Relaxed structures: LiCdInSe3

In LiCdInSe3, a fraction x of the Se atoms was replaced by Te. Every composition used one cell of 12 atoms with 6 of these sites, and the atoms and the lattice relaxed.

LiCdInSe3 (P1), relaxed in HSE06 (our DFT code):
12
Lattice="-6.3775 -3.0157 -2.1186 0.0123 -6.0268 4.2368 -0.012 6.0267 4.2367" pbc="T T T"
Se -2.066 -1.605 0
Cd -4.317 -0.107 0
Se -4.288 -4.53 2.119
In -2.077 -3.191 2.119
Li -6.375 -3.026 2.118
Se -0.033 1.332 2.118
Se -4.3 1.496 2.119
In -2.089 2.836 2.118
Li -6.387 3 2.118
Se -2.066 -1.605 4.237
Cd -4.317 -0.107 4.237
Se -0.033 1.332 6.355

LiCdInSe3 (started in P1), relaxed in PBEsol (our DFT code):
{"group": "Cm", "cell": {"a": 13.977, "b": 4.213, "c": 5.962, "beta": 115.11}, "sites": [["Cd", "2a", 0.3379, 0, 0.3197], ["In", "2a", 0.1634, 0.5, 0.6342], ["Li", "2a", 0.4996, 0.5, 0.9989], ["Se", "2a", 0.0016, 0.5, 0.2194], ["Se", "2a", 0.1613, 0, 0.8992], ["Se", "2a", 0.3383, 0.5, 0.5856]]}

LiCdInSe3 (started in P1), relaxed in r2SCAN (our DFT code):
{"group": "Cm", "cell": {"a": 14.094, "b": 4.234, "c": 6.02, "beta": 115.18}, "sites": [["Cd", "2a", 0.3382, 0, 0.3203], ["In", "2a", 0.1632, 0.5, 0.634], ["Li", "2a", 0.4997, 0.5, 0.9978], ["Se", "2a", 0.0023, 0.5, 0.2225], ["Se", "2a", 0.1618, 0, 0.8969], ["Se", "2a", 0.337, 0.5, 0.5854]]}

LiCdInSe3 (started in P1), relaxed in r2SCAN+D4 (our DFT code):
{"group": "Cm", "cell": {"a": 14.03, "b": 4.22, "c": 5.986, "beta": 115.14}, "sites": [["Cd", "2a", 0.3383, 0, 0.3202], ["In", "2a", 0.1631, 0.5, 0.6341], ["Li", "2a", 0.4997, 0.5, 0.9978], ["Se", "2a", 0.0023, 0.5, 0.2203], ["Se", "2a", 0.1612, 0, 0.8976], ["Se", "2a", 0.3376, 0.5, 0.5869]]}

LiCdInSe3 (P1), relaxed in LDA (SIESTA):
12
Lattice="-6.2549 -2.9326 -2.0996 0.0169 -5.8693 4.1965 -0.0152 5.8693 4.1966" pbc="T T T"
Se -1.992 -1.517 -0.001
Cd -4.231 -0.109 0.001
Li -6.233 -8.791 2.095
Se -4.255 -4.411 2.099
In -2.037 -3.103 2.098
Li -6.249 -2.922 2.095
Se -0.021 1.238 2.097
Se -4.271 1.459 2.099
In -2.053 2.766 2.098
Se -1.991 -1.517 4.196
Cd -4.23 -0.109 4.198
Se -0.021 1.238 6.293

LiCdInTeSe2 (P1), relaxed in PBEsol (our DFT code):
12
Lattice="-6.4421 -3.0515 -2.1714 0.0139 -6.0949 4.3332 -0.0127 6.1005 4.3411" pbc="T T T"
Te -2.003 -1.531 -0.017
Cd -4.455 -0.129 0.074
Te -4.439 -4.588 2.144
In -2.127 2.815 2.115
In -2.022 -3.243 2.221
Se -0.061 1.31 2.18
Se -4.342 1.464 2.18
Se -6.43 -1.728 4.33
Se -2.095 -1.663 4.344
Cd -4.329 -0.18 4.26
Li -0.205 0.099 4.349
Li -6.213 -2.918 6.507

LiCdInTeSe2 (P1), relaxed in r2SCAN (our DFT code):
12
Lattice="-6.511 -3.0905 -2.1839 0.0116 -6.1659 4.3559 -0.0083 6.171 4.363" pbc="T T T"
Te -2.045 -1.572 -0.015
Cd -4.514 -0.131 0.08
In -2.149 2.848 2.121
Te -4.455 -4.645 2.157
In -2.035 -3.285 2.236
Se -0.076 1.347 2.188
Se -4.368 1.493 2.189
Cd -4.371 -0.181 4.275
Se -6.497 -1.73 4.35
Se -2.12 -1.698 4.365
Li -0.191 0.086 4.37
Li -6.296 -2.971 6.537

LiCdInTeSe2 (P1), relaxed in r2SCAN+D4 (our DFT code):
12
Lattice="-6.4816 -3.0706 -2.1764 0.0124 -6.1277 4.3404 -0.009 6.1329 4.3478" pbc="T T T"
Te -2.025 -1.552 -0.015
Cd -4.495 -0.132 0.08
Te -4.445 -4.61 2.149
In -2.138 2.833 2.115
In -2.025 -3.264 2.227
Se -0.076 1.325 2.182
Se -4.357 1.489 2.182
Se -6.467 -1.733 4.334
Se -2.103 -1.68 4.349
Cd -4.352 -0.181 4.26
Li -0.194 0.086 4.354
Li -6.264 -2.948 6.514

LiCdInTe2Se (P1), relaxed in HSE06 (our DFT code):
12
Lattice="-6.6484 -3.1707 -2.2452 0.0064 -6.3225 4.4895 -0.0059 6.3226 4.4896" pbc="T T T"
Te -2.107 -1.691 0
Cd -4.569 -0.204 0
Li -6.628 -9.282 2.244
Te -4.525 -4.801 2.245
In -2.104 -3.426 2.245
Li -6.634 -2.959 2.244
Se -0.034 1.387 2.244
Te -4.531 1.522 2.245
In -2.11 2.896 2.245
Te -2.107 -1.691 4.49
Cd -4.568 -0.204 4.49
Se -0.034 1.387 6.734

LiCdInTe2Se (started in P1), relaxed in PBEsol (our DFT code):
{"group": "Cm", "cell": {"a": 14.544, "b": 4.468, "c": 6.24, "beta": 115.33}, "sites": [["Cd", "2a", 0.3431, 0, 0.3106], ["In", "2a", 0.1588, 0.5, 0.6173], ["Li", "2a", 0.4984, 0.5, 0.0355], ["Se", "2a", 0.0018, 0.5, 0.2162], ["Te", "2a", 0.1572, 0, 0.8943], ["Te", "2a", 0.3431, 0.5, 0.5831]]}

LiCdInTe2Se (started in P1), relaxed in r2SCAN (our DFT code):
{"group": "Cm", "cell": {"a": 14.736, "b": 4.491, "c": 6.32, "beta": 115.39}, "sites": [["Cd", "2a", 0.3435, 0, 0.3754], ["In", "2a", 0.1584, 0.5, 0.7], ["Li", "2a", 0.4987, 0.5, 0.9646], ["Se", "2a", 0.0024, 0.5, 0.7835], ["Te", "2a", 0.1585, 0, 0.4242], ["Te", "2a", 0.3408, 0.5, 0.0997]]}

LiCdInTe2Se (started in P1), relaxed in r2SCAN+D4 (our DFT code):
{"group": "Cm", "cell": {"a": 14.662, "b": 4.476, "c": 6.274, "beta": 115.32}, "sites": [["Cd", "2a", 0.3436, 0, 0.3112], ["In", "2a", 0.1583, 0.5, 0.6168], ["Li", "2a", 0.4986, 0.5, 0.0332], ["Se", "2a", 0.0024, 0.5, 0.2186], ["Te", "2a", 0.1577, 0, 0.8935], ["Te", "2a", 0.3416, 0.5, 0.5836]]}

LiCdInTe2Se (P1), relaxed in LDA (SIESTA):
12
Lattice="-6.4984 -3.0644 -2.2241 0.0152 -6.1306 4.4492 -0.0157 6.1305 4.449" pbc="T T T"
Te -2.014 -1.592 0.001
Cd -4.457 -0.207 -0.001
Li -6.459 -8.94 2.226
Te -4.484 -4.654 2.224
In -2.063 -3.319 2.225
Li -6.474 -2.81 2.226
Se -0.027 1.272 2.225
Te -4.5 1.476 2.224
In -2.078 2.811 2.225
Te -2.014 -1.592 4.45
Cd -4.457 -0.207 4.448
Se -0.027 1.272 6.674

Li2Cd2In2Te5Se (P1), relaxed in PBEsol (our DFT code):
12
Lattice="-6.6665 -3.1682 -2.2477 0.0127 -6.3332 4.498 -0.0135 6.3323 4.4966" pbc="T T T"
Te -2.095 -1.667 -0.012
Cd -4.498 -0.175 0.004
Te -0.009 1.273 2.248
Te -4.599 1.522 2.237
In -2.203 2.926 2.248
Te -4.503 -4.806 2.262
In -2.112 -3.376 2.251
Li -6.65 -3.063 2.43
Te -2.155 -1.655 4.511
Cd -4.57 -0.147 4.494
Li -6.662 -3.032 6.566
Se -0.024 1.479 6.743

Li2Cd2In2Te5Se (P1), relaxed in r2SCAN (our DFT code):
12
Lattice="-6.7479 -3.212 -2.2627 0.01 -6.4137 4.5264 -0.0106 6.4136 4.5264" pbc="T T T"
Te -2.136 -1.707 -0.009
Cd -4.552 -0.17 0.005
Te -4.533 -4.865 2.273
In -2.133 -3.427 2.264
Te -0.015 1.328 2.262
Te -4.625 1.547 2.254
In -2.226 2.968 2.264
Li -6.734 -3.115 2.442
Te -2.197 -1.696 4.536
Cd -4.635 -0.155 4.523
Li -6.745 -3.089 6.611
Se -0.033 1.509 6.789

Li2Cd2In2Te5Se (P1), relaxed in r2SCAN+D4 (our DFT code):
12
Lattice="-6.7151 -3.1907 -2.254 0.0108 -6.3732 4.5093 -0.0116 6.3732 4.5093" pbc="T T T"
Te -2.116 -1.688 -0.01
Cd -4.532 -0.172 0.005
Te -4.613 1.542 2.244
Te -4.521 -4.827 2.265
In -2.122 -3.403 2.256
Te -0.015 1.302 2.254
In -2.214 2.949 2.255
Li -6.7 -3.094 2.434
Te -2.176 -1.676 4.52
Cd -4.613 -0.153 4.506
Li -6.712 -3.066 6.585
Se -0.033 1.488 6.763

LiCdInTe3 (P1), relaxed in HSE06 (our DFT code):
12
Lattice="-6.8534 -3.2497 -2.2796 0.0124 -6.4922 4.5583 -0.012 6.4924 4.5586" pbc="T T T"
Te -2.233 -1.72 0
Cd -4.623 -0.114 0
Te -4.615 -4.91 2.279
In -2.245 -3.438 2.279
Te -0.016 1.453 2.278
Te -4.628 1.582 2.28
In -2.257 3.054 2.28
Te -2.232 -1.72 4.558
Cd -4.623 -0.114 4.559
Li -0.001 -0.01 4.558
Li -0.013 6.482 4.558
Te -0.016 1.453 6.837

LiCdInTe3 (started in P1), relaxed in PBEsol (our DFT code):
{"group": "Cm", "cell": {"a": 15.01, "b": 4.528, "c": 6.415, "beta": 115.2}, "sites": [["Cd", "2a", 0.3367, 0, 0.319], ["In", "2a", 0.1643, 0.5, 0.6351], ["Li", "2a", 0.4999, 0.5, 0.9993], ["Te", "2a", 0.0001, 0.5, 0.2207], ["Te", "2a", 0.1622, 0, 0.9014], ["Te", "2a", 0.3389, 0.5, 0.5815]]}

LiCdInTe3 (started in P1), relaxed in r2SCAN (our DFT code):
{"group": "Cm", "cell": {"a": 15.18, "b": 4.563, "c": 6.498, "beta": 115.26}, "sites": [["Cd", "2a", 0.3369, 0, 0.3195], ["In", "2a", 0.1642, 0.5, 0.6348], ["Li", "2a", 0.4999, 0.5, 0.9982], ["Te", "2a", 0.0007, 0.5, 0.2247], ["Te", "2a", 0.1631, 0, 0.8992], ["Te", "2a", 0.3372, 0.5, 0.5805]]}

LiCdInTe3 (started in P1), relaxed in r2SCAN+D4 (our DFT code):
{"group": "Cm", "cell": {"a": 15.102, "b": 4.545, "c": 6.459, "beta": 115.23}, "sites": [["Cd", "2a", 0.337, 0, 0.3195], ["In", "2a", 0.1641, 0.5, 0.6349], ["Li", "2a", 0.4999, 0.5, 0.9983], ["Te", "2a", 0.0007, 0.5, 0.2225], ["Te", "2a", 0.1624, 0, 0.8998], ["Te", "2a", 0.338, 0.5, 0.582]]}
